Relaxed surfaces of AlTeBr (Pbca)

Miller indices refer to the conventional cell with roughly a = 7.2 Å, b = 7.0 Å, c = 16.0 Å. A slab's termination, or an adsorbate's site, needn't be the most stable one. Unless it was free, the lattice is the bulk crystal's, which may come from another functional.

A (001) slab (8 Al, 8 Br and 8 Te atoms), relaxed in r2SCAN+rVV10:
24
Lattice="6.8895 0 0 0 7.0746 0 0 0 28.2699" pbc="T T F"
Br 5.431 0.47 7.113
Br 1.987 3.068 7.113
Te 5.351 3.975 8.808
Te 1.907 6.637 8.808
Al 1.117 4.114 8.928
Al 4.562 6.498 8.928
Al 2.331 0.58 11.216
Al 5.776 2.957 11.216
Te 4.986 0.436 11.339
Te 1.541 3.102 11.339
Br 4.896 4.023 13.02
Br 1.452 6.589 13.02
Br 4.896 0.485 15.25
Br 1.452 3.052 15.25
Te 4.986 3.973 16.931
Te 1.541 6.639 16.931
Al 2.331 4.118 17.054
Al 5.776 6.494 17.054
Al 1.117 0.576 19.342
Al 4.562 2.961 19.342
Te 5.351 0.438 19.462
Te 1.907 3.099 19.462
Br 5.431 4.007 21.157
Br 1.987 6.605 21.157
